Relaxed point defects in AgIn4GaSe8 (P-42m)

Each is one defect in a periodic cell, named by the atoms that it adds and removes. Nearby atoms may have rearranged, and its site needn't be the most stable one. Unless it was free, the lattice is the bulk crystal's, which may come from another functional.

Se in place of one Ag atom (Ag3Ga4In16Se33, charge +2, atomic moments summing to 0.7 μB), relaxed in r2SCAN+rVV10:
56
Lattice="-11.5876 0 0 0 -11.5876 0 -5.7938 -5.7938 11.5424" pbc="T T T"
Ag -11.587 -5.81 0.019
Ag -5.766 -5.723 0.016
Ag -5.804 -0.017 0.019
Se -11.306 -11.248 0.473
Se -7.402 -9.999 1.347
Se -4.179 -7.413 1.339
Se -1.617 -4.212 1.34
Se -7.452 -4.142 1.342
Se -10.004 -7.407 1.369
Se -9.995 -1.603 1.417
Se -4.214 -1.616 1.362
Se -1.656 -9.956 1.463
In -5.808 -8.683 2.867
In -8.686 -5.804 2.873
In -2.92 -5.797 2.886
In -11.676 -2.98 2.949
In -5.805 -2.921 2.893
In -2.992 -11.673 2.973
In -8.614 -11.545 2.966
In -11.553 -8.611 2.987
Se -12.971 -12.978 4.606
Se -7.163 -13.006 4.604
Se -10.212 -10.219 4.597
Se -4.425 -10.178 4.582
Se -13.009 -7.15 4.614
Se -7.186 -7.189 4.567
Se -10.18 -4.41 4.572
Se -4.41 -4.413 4.584
Ga -8.69 -8.694 5.758
Ga -2.913 -8.683 5.779
Ga -8.688 -2.907 5.781
Ga -2.906 -2.912 5.776
Se -10.205 -12.982 6.926
Se -4.405 -12.968 6.92
Se -12.984 -10.199 6.92
Se -7.183 -10.22 6.902
Se -10.215 -7.185 6.899
Se -4.45 -7.179 6.932
Se -12.962 -4.407 6.925
Se -7.181 -4.442 6.938
In -11.565 -14.502 8.623
In -5.818 -14.471 8.581
In -14.483 -11.582 8.615
In -8.672 -11.612 8.601
In -11.589 -8.691 8.598
In -5.81 -8.737 8.608
In -14.453 -5.849 8.57
In -8.716 -5.829 8.611
Se -10.009 -15.843 10.149
Se -15.652 -15.69 10.083
Se -7.363 -13.181 10.145
Se -13.11 -13.124 10.141
Se -15.817 -10.028 10.144
Se -9.95 -9.97 10.127
Se -13.16 -7.39 10.14
Se -7.446 -7.472 10.154

Se in place of one Ga atom (Ag4Ga3In16Se33, charge +1), relaxed in r2SCAN+rVV10:
56
Lattice="-11.5876 0 0 0 -11.5876 0 -5.7938 -5.7938 11.5424" pbc="T T T"
Ag -5.745 -5.781 0.015
Ag -0.012 -0.05 0.014
Ag -5.834 -11.552 0.119
Ag -11.541 -5.838 0.148
Se -1.607 -10.012 1.335
Se -4.168 -7.412 1.341
Se -7.375 -4.188 1.333
Se -9.975 -1.631 1.344
Se -1.605 -4.191 1.355
Se -4.205 -1.591 1.376
Se -7.433 -9.953 1.453
Se -9.957 -7.428 1.482
In -8.721 -11.629 2.903
In -2.9 -11.587 2.89
In -11.631 -8.742 2.914
In -5.76 -8.659 2.905
In -8.64 -5.755 2.912
In -2.895 -5.801 2.871
In -11.587 -2.903 2.876
In -5.799 -2.898 2.888
Se -12.963 -12.976 4.575
Se -7.184 -12.984 4.597
Se -10.409 -10.437 4.603
Se -4.399 -10.193 4.597
Se -12.987 -7.195 4.586
Se -6.945 -6.97 4.604
Se -10.185 -4.397 4.586
Se -4.407 -4.421 4.57
Se -8.722 -8.665 5.666
Ga -2.887 -2.909 5.733
Ga -8.692 -14.481 5.77
Ga -2.898 -8.688 5.771
Se -10.216 -12.989 6.942
Se -4.396 -12.986 6.919
Se -12.988 -10.197 6.95
Se -7.195 -10.187 6.88
Se -4.392 -7.164 6.943
Se -12.967 -4.415 6.935
Se -10.271 -7.109 6.954
Se -7.184 -4.391 6.952
In -11.602 -14.498 8.64
In -5.758 -14.487 8.628
In -14.477 -11.627 8.625
In -8.728 -11.637 8.642
In -5.74 -8.653 8.639
In -14.473 -5.773 8.644
In -11.642 -8.712 8.662
In -8.663 -5.744 8.666
Se -7.306 -13.125 10.137
Se -15.843 -10.08 10.133
Se -9.984 -9.989 10.125
Se -7.39 -7.406 10.128
Se -15.813 -15.82 10.175
Se -10.039 -15.818 10.178
Se -13.145 -13.16 10.171
Se -13.16 -7.344 10.179

Se in place of one In atom (Ag4Ga4In15Se33, charge +1), loosely relaxed in r2SCAN+rVV10:
56
Lattice="-11.5876 0 0 0 -11.5876 0 -5.7938 -5.7938 11.5424" pbc="T T T"
Ag -5.853 -11.568 0.028
Ag -5.733 -5.863 0.011
Se -10.102 -7.468 1.317
Se -7.449 -9.951 1.383
Se -1.34 -9.958 1.357
Se -4.135 -7.439 1.403
Se -7.369 -4.267 1.351
Se -1.604 -4.24 1.39
Se -9.978 -1.588 1.404
Se -4.177 -1.503 1.374
Se -11.572 -8.641 2.833
In -8.706 -11.561 2.939
In -2.866 -11.538 2.94
In -5.798 -8.693 2.885
In -8.688 -5.811 2.916
In -11.601 -2.903 2.883
In -5.798 -2.868 2.862
In -2.906 -5.809 2.958
Se -12.955 -12.964 4.586
Se -7.18 -12.985 4.583
Se -4.384 -10.17 4.587
Se -7.211 -7.218 4.585
Se -10.206 -4.418 4.572
Se -4.432 -4.364 4.578
Se -10.186 -10.256 4.694
Se -13.043 -7.091 4.751
Ga -2.913 -14.46 5.75
Ga -8.692 -8.714 5.822
Ga -2.931 -8.653 5.834
Ga -8.69 -2.9 5.752
Se -10.192 -12.965 6.93
Se -4.41 -12.945 6.924
Se -12.976 -4.377 6.913
Se -7.197 -4.421 6.923
Se -13.004 -10.185 6.965
Se -7.155 -10.196 6.988
Se -10.204 -7.186 6.956
Se -4.479 -7.172 6.986
In -11.61 -14.466 8.628
In -5.786 -14.495 8.576
In -14.497 -11.582 8.643
In -8.681 -11.608 8.639
In -11.578 -8.703 8.65
In -14.463 -5.8 8.596
In -8.712 -5.771 8.632
In -5.817 -8.678 8.711
Se -15.772 -15.786 10.101
Se -7.368 -13.222 10.134
Se -13.173 -7.376 10.147
Se -10.049 -15.801 10.156
Se -13.187 -13.163 10.172
Se -15.789 -10.007 10.205
Se -9.995 -10.032 10.163
Se -7.429 -7.347 10.205
Ag -17.275 -5.866 11.437
Ag -5.831 -11.579 11.484

Ag in place of one Se atom (Ag5Ga4In16Se31, charge +1), loosely relaxed in r2SCAN+rVV10:
56
Lattice="-11.5876 0 0 0 -11.5876 0 -5.7938 -5.7938 11.5424" pbc="T T T"
Ag -11.539 -11.535 0.066
Se -7.421 -9.955 1.341
Se -1.633 -9.967 1.332
Se -4.345 -7.221 1.264
Se -7.231 -4.332 1.265
Se -1.535 -4.305 1.336
Se -9.974 -1.628 1.324
Se -4.322 -1.553 1.322
Se -9.979 -7.409 1.395
In -8.692 -11.589 2.854
In -2.892 -11.596 2.855
In -11.594 -8.711 2.893
In -5.817 -8.652 2.858
In -8.636 -5.811 2.873
In -2.928 -5.837 2.879
In -11.588 -2.87 2.872
In -5.832 -2.941 2.89
Se -4.426 -10.195 4.543
Se -10.133 -4.352 4.547
Se -13.007 -12.998 4.562
Se -7.163 -12.96 4.552
Se -10.235 -10.266 4.558
Se -7.237 -7.254 4.641
Se -12.998 -7.199 4.567
Se -4.405 -4.415 4.569
Ga -8.695 -14.406 5.795
Ga -8.757 -8.779 5.804
Ga -14.46 -8.734 5.787
Ga -2.916 -2.917 5.775
Se -4.419 -12.983 6.94
Se -4.427 -7.239 6.927
Se -12.982 -4.424 6.933
Se -7.223 -4.399 6.93
Se -10.204 -12.92 7.017
Se -12.942 -10.214 6.997
Se -7.373 -10.321 7.105
Se -10.294 -7.385 7.08
In -11.592 -14.503 8.598
In -5.859 -14.462 8.641
In -14.483 -11.614 8.608
In -5.798 -8.802 8.574
In -14.465 -5.872 8.618
In -8.774 -5.815 8.555
In -8.971 -11.44 9.007
In -11.444 -8.976 8.975
Se -10.073 -15.883 10.136
Se -15.783 -15.802 10.096
Se -7.354 -7.37 10.097
Se -7.518 -13.246 10.208
Se -12.958 -12.984 10.173
Se -15.852 -10.097 10.151
Se -13.236 -7.528 10.18
Ag -9.197 -9.189 10.9
Ag -11.172 -11.15 10.956
Ag -11.785 -5.794 11.449
Ag -5.79 -11.782 11.458

Ag in place of one Se atom (Ag5Ga4In16Se31, charge -1), relaxed in r2SCAN+rVV10:
56
Lattice="-11.5876 0 0 0 -11.5876 0 -5.7938 -5.7938 11.5424" pbc="T T T"
Ag -11.567 -11.579 0.059
Se -4.391 -7.222 1.304
Se -7.234 -4.368 1.318
Se -7.409 -9.971 1.357
Se -1.633 -9.997 1.361
Se -10.007 -7.366 1.412
Se -1.559 -4.249 1.357
Se -9.977 -1.632 1.353
Se -4.299 -1.553 1.357
In -8.697 -11.583 2.866
In -2.891 -11.605 2.905
In -11.594 -8.713 2.897
In -5.817 -8.672 2.889
In -8.643 -5.821 2.926
In -2.923 -5.843 2.858
In -11.568 -2.894 2.911
In -5.843 -2.931 2.895
Se -12.966 -12.974 4.599
Se -7.173 -12.967 4.565
Se -10.245 -10.264 4.565
Se -4.434 -10.21 4.569
Se -13.011 -7.202 4.559
Se -10.141 -4.379 4.596
Se -4.376 -4.394 4.563
Se -7.247 -7.275 4.66
Ga -8.69 -14.424 5.819
Ga -8.78 -8.768 5.847
Ga -14.485 -8.732 5.78
Ga -14.473 -2.898 5.765
Se -4.391 -12.989 6.934
Se -4.448 -7.211 6.898
Se -12.983 -4.409 6.939
Se -7.183 -4.426 6.894
Se -12.959 -10.108 7.011
Se -10.316 -7.302 7.003
Se -10.106 -12.93 7.062
Se -7.393 -10.316 7.105
In -5.827 -8.796 8.527
In -8.783 -5.815 8.493
In -11.562 -14.472 8.582
In -5.778 -14.529 8.606
In -14.456 -11.564 8.571
In -14.513 -5.832 8.605
In -11.495 -8.834 9.136
In -8.841 -11.532 9.282
Se -10.024 -15.853 10.108
Se -15.787 -15.824 10.128
Se -12.967 -12.971 10.144
Se -15.843 -10.05 10.111
Se -7.373 -7.358 10.064
Se -13.36 -7.338 10.236
Se -7.289 -13.4 10.252
Ag -9.212 -9.192 10.833
Ag -11.165 -11.153 10.904
Ag -11.691 -5.764 11.444
Ag -5.795 -11.664 11.471

Ag in place of one Se atom (Ag5Ga4In16Se31, charge -3), relaxed in r2SCAN+rVV10:
56
Lattice="-11.5876 0 0 0 -11.5876 0 -5.7938 -5.7938 11.5424" pbc="T T T"
Ag -5.773 -11.532 0.024
Ag -11.54 -5.813 0.092
Ag -11.556 -11.58 0.182
Se -9.932 -1.75 1.201
Se -1.65 -9.906 1.25
Se -1.66 -4.257 1.348
Se -4.199 -1.627 1.336
Se -10.016 -7.428 1.443
Se -7.355 -4.249 1.393
Se -7.469 -10.168 1.505
Se -4.307 -7.429 1.465
In -2.901 -11.521 2.752
In -11.564 -2.922 2.756
In -8.667 -5.861 2.912
In -2.916 -5.85 2.943
In -5.797 -2.885 2.91
In -5.968 -8.723 2.963
In -9.141 -11.591 3.058
In -11.403 -9.072 3.052
Se -12.972 -12.973 4.452
Se -7.173 -12.961 4.505
Se -12.937 -7.191 4.513
Se -10.174 -4.345 4.541
Se -4.347 -10.186 4.553
Se -4.397 -4.387 4.597
Se -7.281 -7.232 4.678
Ag -10.589 -10.665 5.102
Ga -8.65 -14.409 5.681
Ga -14.428 -8.635 5.673
Ga -2.867 -2.874 5.707
Ga -9.036 -8.818 5.77
Se -4.353 -12.92 6.875
Se -10.148 -12.845 6.852
Se -12.876 -10.121 6.893
Se -4.345 -7.191 6.934
Se -12.942 -4.341 6.9
Se -7.079 -10.083 6.975
Se -7.222 -4.339 6.962
Se -10.217 -6.9 7.09
In -8.567 -11.491 8.545
In -11.47 -14.437 8.633
In -5.744 -14.428 8.563
In -14.403 -11.579 8.581
In -11.51 -8.552 8.613
In -14.43 -5.745 8.559
In -5.714 -8.687 8.674
In -8.668 -5.686 8.773
Se -15.843 -15.842 10.087
Se -13.183 -13.193 10.124
Se -7.31 -13.107 10.092
Se -10.039 -10.052 10.09
Se -13.156 -7.317 10.137
Se -15.719 -10.065 10.162
Se -7.301 -7.338 10.174
Se -9.932 -15.674 10.323
Ag -11.589 -11.637 11.539

Ag in place of one Se atom (Ag5Ga4In16Se31, charge -2, atomic moments summing to 0.6 μB), relaxed in r2SCAN+rVV10:
56
Lattice="-11.5876 0 0 0 -11.5876 0 -5.7938 -5.7938 11.5424" pbc="T T T"
Ag -5.782 -11.518 0.032
Ag -5.801 -5.826 0.018
Ag -11.508 -5.81 0.076
Ag -11.566 -11.562 0.176
Se -1.688 -9.915 1.233
Se -9.951 -1.713 1.238
Se -1.64 -4.259 1.337
Se -4.225 -1.618 1.342
Se -7.39 -4.267 1.42
Se -7.455 -10.108 1.497
Se -10.024 -7.443 1.464
Se -4.309 -7.427 1.46
In -2.917 -11.53 2.767
In -11.573 -2.932 2.776
In -2.884 -5.867 2.92
In -5.837 -2.865 2.911
In -9.145 -11.497 2.989
In -11.42 -9.131 2.967
In -5.94 -8.704 2.997
In -8.675 -5.883 2.96
Se -12.97 -12.964 4.457
Se -7.242 -12.908 4.493
Se -12.888 -7.247 4.481
Se -4.342 -10.188 4.574
Se -10.189 -4.352 4.562
Se -4.384 -4.383 4.565
Se -7.275 -7.247 4.717
Ag -10.615 -10.643 5.122
Ga -8.663 -14.41 5.685
Ga -14.408 -8.642 5.678
Ga -2.873 -2.87 5.698
Ga -8.965 -8.87 5.824
Se -10.142 -12.851 6.885
Se -4.363 -12.927 6.867
Se -12.861 -10.12 6.905
Se -4.33 -7.184 6.918
Se -12.942 -4.36 6.874
Se -7.204 -4.327 6.937
Se -7.041 -10.123 7.012
Se -10.198 -6.967 7.067
In -11.537 -14.44 8.583
In -5.745 -14.431 8.57
In -14.414 -11.576 8.564
In -8.56 -11.493 8.597
In -11.504 -8.556 8.646
In -14.43 -5.749 8.572
In -5.691 -8.67 8.678
In -8.656 -5.696 8.72
Se -15.83 -15.833 10.092
Se -13.164 -13.176 10.106
Se -7.306 -13.128 10.118
Se -10.029 -10.044 10.127
Se -9.993 -15.682 10.219
Se -15.694 -10.048 10.163
Se -13.158 -7.314 10.152
Se -7.293 -7.32 10.156

Ag in place of one Ga atom (Ag5Ga3In16Se32, charge -2), relaxed in r2SCAN+rVV10:
56
Lattice="-11.5876 0 0 0 -11.5876 0 -5.7938 -5.7938 11.5424" pbc="T T T"
Ag -0.009 -5.784 0.013
Ag -5.783 -0.011 0.021
Ag -11.575 -11.58 0.056
Ag -5.797 -5.798 0.053
Se -1.629 -9.985 1.339
Se -4.166 -7.395 1.34
Se -7.402 -4.168 1.337
Se -9.985 -1.63 1.342
Se -7.375 -10.007 1.391
Se -10.021 -7.364 1.413
Se -1.6 -4.194 1.399
Se -4.201 -1.597 1.412
In -2.886 -11.57 2.906
In -8.78 -11.549 2.899
In -11.553 -8.785 2.911
In -5.834 -8.601 2.898
In -8.598 -5.835 2.911
In -2.905 -5.812 2.903
In -11.57 -2.89 2.904
In -5.817 -2.911 2.904
Se -10.348 -10.36 4.544
Se -7.024 -7.038 4.546
Se -12.976 -12.982 4.602
Se -7.214 -12.981 4.558
Se -4.402 -10.168 4.557
Se -12.979 -7.212 4.566
Se -10.169 -4.405 4.564
Se -4.401 -4.406 4.6
Ga -2.9 -14.483 5.775
Ag -8.694 -8.693 5.768
Ga -2.902 -8.688 5.765
Ga -8.693 -2.894 5.765
Se -4.413 -12.969 6.935
Se -12.979 -4.406 6.939
Se -10.172 -12.978 6.969
Se -7.03 -10.356 6.991
Se -12.987 -10.168 6.967
Se -4.407 -7.211 6.969
Se -10.356 -7.024 6.978
Se -7.213 -4.395 6.968
In -11.561 -14.503 8.633
In -5.808 -14.479 8.632
In -14.489 -11.575 8.632
In -8.597 -11.559 8.63
In -5.827 -8.789 8.629
In -11.542 -8.607 8.618
In -14.471 -5.826 8.634
In -8.772 -5.842 8.62
Se -15.802 -15.817 10.127
Se -13.149 -13.164 10.129
Se -10.031 -10.041 10.123
Se -7.334 -7.348 10.125
Se -9.996 -15.791 10.19
Se -7.369 -13.201 10.195
Se -15.768 -10.012 10.193
Se -13.179 -7.386 10.191

Ag in place of one In atom (Ag5Ga4In15Se32, charge -2), relaxed in r2SCAN+rVV10:
56
Lattice="-11.5876 0 0 0 -11.5876 0 -5.7938 -5.7938 11.5424" pbc="T T T"
Ag -11.645 -11.563 0.144
Ag -5.758 -11.606 0.057
Ag -5.819 -5.78 0.067
Ag -11.526 -5.845 0.178
Se -1.655 -9.916 1.309
Se -9.912 -7.473 1.331
Se -7.366 -10.028 1.402
Se -4.216 -7.351 1.419
Se -1.603 -4.221 1.413
Se -7.39 -4.145 1.385
Se -9.991 -1.568 1.424
Se -4.196 -1.638 1.399
In -2.864 -11.506 2.785
In -8.729 -5.848 2.786
Ag -11.601 -8.674 2.915
In -5.803 -8.683 2.925
In -11.596 -2.891 2.919
In -5.799 -2.889 2.932
In -8.766 -11.507 2.976
In -2.828 -5.856 2.984
Se -13.008 -12.954 4.562
Se -7.2 -12.98 4.605
Se -10.216 -10.174 4.636
Se -4.396 -10.207 4.576
Se -7.198 -7.164 4.58
Se -10.174 -4.415 4.565
Se -4.399 -4.39 4.605
Se -12.967 -7.191 4.651
Ga -2.896 -14.462 5.748
Ga -8.697 -8.717 5.716
Ga -2.9 -8.653 5.717
Ga -8.7 -2.904 5.753
Se -10.212 -12.985 6.921
Se -13.014 -10.192 6.941
Se -7.16 -10.182 6.936
Se -10.176 -7.176 6.935
Se -4.438 -7.187 6.942
Se -12.977 -4.38 6.928
Se -4.401 -12.975 6.961
Se -7.196 -4.395 6.963
In -11.578 -14.491 8.629
In -8.678 -11.587 8.581
In -11.583 -8.693 8.582
In -5.786 -8.7 8.634
In -14.49 -5.799 8.584
In -5.792 -14.484 8.652
In -14.477 -11.582 8.657
In -8.687 -5.816 8.652
Se -15.833 -15.871 10.141
Se -7.336 -13.104 10.143
Se -10.039 -10.051 10.108
Se -13.13 -7.343 10.108
Se -10.002 -15.807 10.156
Se -13.15 -13.175 10.158
Se -15.832 -10.037 10.167
Se -7.346 -7.38 10.162

Ag in place of one In atom (Ag5Ga4In15Se32, charge -1, atomic moments summing to 0.7 μB), relaxed in r2SCAN+rVV10:
56
Lattice="-11.5876 0 0 0 -11.5876 0 -5.7938 -5.7938 11.5424" pbc="T T T"
Ag -5.781 -0.039 0.029
Ag -11.661 -11.563 0.15
Ag -5.794 -5.751 0.056
Ag -11.512 -5.845 0.177
Se -1.657 -9.88 1.263
Se -9.922 -7.507 1.292
Se -7.363 -10.034 1.393
Se -4.22 -7.349 1.41
Se -7.403 -4.174 1.385
Se -1.601 -4.23 1.406
Se -9.991 -1.558 1.42
Se -4.198 -1.609 1.397
In -2.855 -11.49 2.799
In -8.738 -5.871 2.808
Ag -11.599 -8.679 2.894
In -5.801 -8.687 2.914
In -11.595 -2.893 2.908
In -5.802 -2.892 2.924
In -8.745 -11.514 2.977
In -2.85 -5.847 2.98
Se -7.197 -12.984 4.608
Se -12.996 -12.946 4.552
Se -4.405 -10.219 4.571
Se -10.187 -10.112 4.615
Se -12.993 -7.252 4.621
Se -7.182 -7.152 4.575
Se -10.19 -4.43 4.557
Se -4.399 -4.386 4.608
Ga -2.893 -14.453 5.745
Ga -2.927 -8.681 5.748
Ga -8.703 -2.918 5.744
Ga -8.671 -8.68 5.75
Se -10.211 -12.986 6.911
Se -7.154 -10.175 6.949
Se -12.977 -4.387 6.921
Se -4.398 -12.967 6.961
Se -13.011 -10.203 6.952
Se -10.178 -7.161 6.952
Se -4.448 -7.197 6.959
Se -7.198 -4.401 6.963
In -11.576 -14.492 8.625
In -5.792 -14.484 8.641
In -8.684 -11.588 8.577
In -11.586 -8.692 8.59
In -14.489 -5.797 8.587
In -14.475 -11.592 8.663
In -5.787 -8.705 8.669
In -8.683 -5.805 8.664
Se -15.837 -15.87 10.139
Se -7.332 -13.098 10.134
Se -10.015 -10.027 10.112
Se -13.159 -7.367 10.117
Se -10.009 -15.806 10.173
Se -13.126 -13.164 10.169
Se -15.813 -10.038 10.205
Se -7.357 -7.379 10.198

Ga in place of one Se atom (Ag4Ga5In16Se31, charge +1), loosely relaxed in r2SCAN+rVV10:
56
Lattice="-11.5876 0 0 0 -11.5876 0 -5.7938 -5.7938 11.5424" pbc="T T T"
Ag -11.573 -11.61 0.112
Ag -6.061 -6.083 0.442
Se -4.298 -1.667 1.231
Se -1.647 -10.023 1.314
Se -1.61 -4.24 1.29
Se -9.978 -1.65 1.33
Se -7.393 -9.954 1.358
Se -4.153 -7.473 1.369
Se -10.006 -7.376 1.422
Se -7.494 -4.201 1.372
In -2.912 -11.665 2.808
In -8.701 -11.583 2.842
In -11.607 -8.749 2.871
In -5.791 -8.734 2.942
In -2.896 -5.825 2.881
In -11.606 -2.891 2.861
In -5.847 -2.947 2.881
In -8.749 -5.799 2.995
Se -12.984 -12.964 4.541
Se -7.155 -12.932 4.536
Se -4.389 -4.401 4.546
Se -10.232 -10.266 4.559
Se -4.36 -10.264 4.578
Se -12.963 -7.208 4.552
Se -7.214 -7.239 4.622
Se -10.205 -4.296 4.634
Ga -2.889 -2.882 5.74
Ga -8.694 -14.344 5.81
Ga -8.747 -8.752 5.771
Ga -14.411 -8.746 5.774
Se -4.405 -7.207 6.841
Se -7.172 -4.367 6.849
Se -4.379 -12.954 6.915
Se -10.256 -7.197 6.883
Se -12.962 -4.379 6.902
Se -7.258 -10.266 6.984
Se -10.072 -12.83 7.132
Se -12.865 -10.097 7.08
In -8.753 -5.736 8.449
In -5.737 -8.765 8.491
In -14.497 -5.786 8.532
In -5.755 -14.495 8.564
In -11.541 -14.448 8.586
In -14.438 -11.546 8.598
In -11.499 -8.506 8.952
In -8.51 -11.509 9.101
Se -7.437 -7.422 10.029
Se -15.878 -15.911 10.09
Se -10.055 -15.895 10.105
Se -13.146 -13.159 10.108
Se -15.874 -10.068 10.129
Se -13.398 -7.341 10.198
Se -7.314 -13.441 10.261
Ga -9.26 -9.203 10.349
Ag -5.818 -11.694 11.497
Ag -11.719 -5.798 11.479

Ga in place of one Se atom (Ag4Ga5In16Se31, charge +3), loosely relaxed in r2SCAN+rVV10:
56
Lattice="-11.5876 0 0 0 -11.5876 0 -5.7938 -5.7938 11.5424" pbc="T T T"
Ag -11.556 -11.544 0.158
Se -4.336 -7.151 1.203
Se -7.15 -4.308 1.199
Se -7.421 -9.985 1.291
Se -1.653 -9.933 1.328
Se -9.999 -7.412 1.347
Se -9.945 -1.642 1.316
Se -1.47 -4.369 1.362
Se -4.365 -1.482 1.356
In -5.821 -8.634 2.766
In -8.598 -5.821 2.774
In -8.677 -11.585 2.855
In -2.835 -11.54 2.911
In -11.597 -8.683 2.893
In -2.977 -5.872 2.926
In -5.862 -2.972 2.94
In -11.53 -2.83 2.914
Se -10.238 -10.26 4.543
Se -4.483 -10.185 4.496
Se -10.113 -4.42 4.493
Se -13.009 -13.016 4.571
Se -7.167 -12.981 4.576
Se -13.032 -7.201 4.594
Se -7.217 -7.245 4.576
Se -4.409 -4.414 4.599
Ga -8.741 -8.763 5.735
Ga -2.963 -8.724 5.766
Ga -8.685 -2.905 5.771
Ga -2.92 -2.922 5.814
Se -10.251 -13.006 6.925
Se -13.024 -10.262 6.898
Se -4.413 -12.989 6.986
Se -4.509 -7.253 6.962
Se -7.229 -4.476 6.956
Se -12.989 -4.422 6.984
Se -7.4 -10.306 7.107
Se -10.271 -7.376 7.059
In -11.593 -14.504 8.636
In -5.871 -14.508 8.637
In -14.482 -11.615 8.643
In -5.816 -8.86 8.624
In -14.516 -5.88 8.619
In -8.827 -5.819 8.604
In -8.955 -11.632 8.838
In -11.644 -8.924 8.757
Se -15.825 -15.84 10.128
Se -10.058 -15.854 10.193
Se -7.547 -13.31 10.211
Se -12.726 -12.748 10.195
Se -15.825 -10.08 10.203
Se -13.295 -7.56 10.177
Se -7.441 -7.449 10.227
Ag -10.884 -10.86 10.858
Ag -5.771 -11.84 11.316
Ag -11.825 -5.795 11.321
Ga -9.013 -9.023 11.49

Ga in place of one Se atom (Ag4Ga5In16Se31, charge -1), loosely relaxed in r2SCAN+rVV10:
56
Lattice="-11.5876 0 0 0 -11.5876 0 -5.7938 -5.7938 11.5424" pbc="T T T"
Ag -5.804 -5.773 0.408
Se -7.4 -10 1.345
Se -10.013 -7.35 1.334
Se -1.6 -4.22 1.348
Se -1.598 -10.01 1.355
Se -4.136 -7.465 1.35
Se -7.488 -4.106 1.382
Se -10.03 -1.586 1.363
Se -4.255 -1.501 1.411
In -8.704 -11.587 2.879
In -11.577 -8.689 2.861
In -5.791 -8.74 2.882
In -8.73 -5.795 2.902
In -2.894 -5.821 2.892
In -11.579 -2.915 2.913
In -5.818 -2.876 2.914
In -2.857 -11.566 2.951
Se -7.152 -7.168 4.523
Se -12.962 -12.991 4.604
Se -7.2 -12.98 4.584
Se -10.181 -10.168 4.553
Se -4.37 -10.165 4.601
Se -12.958 -7.169 4.563
Se -10.216 -4.444 4.612
Se -4.39 -4.396 4.557
Ga -8.656 -8.656 5.747
Ga -14.474 -14.484 5.786
Ga -14.456 -8.66 5.803
Ga -8.7 -2.909 5.796
Se -10.143 -12.961 6.916
Se -7.222 -10.224 6.878
Se -12.947 -10.126 6.933
Se -10.212 -7.202 6.884
Se -4.418 -7.154 6.927
Se -7.162 -4.431 6.918
Se -4.388 -12.993 6.952
Se -12.997 -4.391 6.984
In -5.829 -8.749 8.522
In -8.736 -5.818 8.543
In -11.513 -14.437 8.571
In -14.445 -11.513 8.558
In -5.804 -14.492 8.651
In -14.475 -5.832 8.688
In -8.905 -11.289 8.872
In -11.251 -8.901 8.856
Se -7.393 -13.158 10.05
Se -10.004 -15.831 10.11
Se -12.946 -12.937 10.094
Se -15.839 -10.011 10.097
Se -7.523 -7.532 10.082
Se -13.127 -7.426 10.074
Se -15.879 -15.888 10.168
Ga -9.774 -9.768 11.096
Ag -5.838 -11.627 11.455
Ag -5.929 -5.921 11.502
Ag -11.657 -5.797 11.451

Ga in place of one Se atom (Ag4Ga5In16Se31, charge -3), loosely relaxed in r2SCAN+rVV10:
56
Lattice="-11.5876 0 0 0 -11.5876 0 -5.7938 -5.7938 11.5424" pbc="T T T"
Ag -5.802 -5.818 0.015
Ag -5.745 -0.038 0.01
Ag -11.629 -5.803 0.097
Ag -11.572 -11.59 0.201
Se -7.333 -10.05 1.347
Se -1.6 -9.889 1.328
Se -10.04 -7.386 1.39
Se -4.164 -7.329 1.39
Se -7.354 -4.185 1.37
Se -1.611 -4.159 1.4
Se -9.853 -1.568 1.35
Se -4.183 -1.626 1.405
In -2.868 -11.514 2.809
In -5.85 -8.633 2.838
In -11.495 -2.833 2.804
In -8.654 -5.846 2.851
In -5.82 -2.866 2.948
In -2.851 -5.784 2.963
In -8.959 -11.275 3.097
In -11.344 -9.003 3.098
Se -12.966 -12.961 4.527
Se -4.405 -10.166 4.517
Se -10.177 -4.391 4.523
Se -7.202 -12.989 4.574
Se -12.985 -7.201 4.582
Se -7.153 -7.151 4.56
Se -4.38 -4.37 4.614
Ga -10.646 -10.665 5.08
Ga -8.907 -8.899 5.404
Ga -14.453 -14.448 5.75
Ga -2.931 -8.646 5.712
Ga -8.665 -2.905 5.715
Se -4.369 -12.934 6.93
Se -7.122 -10.139 6.931
Se -10.151 -7.075 6.938
Se -12.955 -4.364 6.943
Se -7.196 -4.413 6.943
Se -10.186 -13.032 6.973
Se -13.077 -10.159 6.99
Se -4.433 -7.181 6.95
In -8.615 -11.517 8.53
In -11.522 -8.604 8.514
In -5.792 -14.467 8.569
In -14.478 -5.79 8.581
In -11.527 -14.527 8.708
In -14.502 -11.576 8.708
In -5.796 -8.729 8.653
In -8.697 -5.809 8.666
Se -15.86 -15.851 10.094
Se -7.345 -13.121 10.087
Se -10.063 -10.051 10.059
Se -13.124 -7.355 10.089
Se -13.177 -13.206 10.174
Se -15.813 -10.009 10.232
Se -7.312 -7.341 10.181
Se -9.918 -15.789 10.254
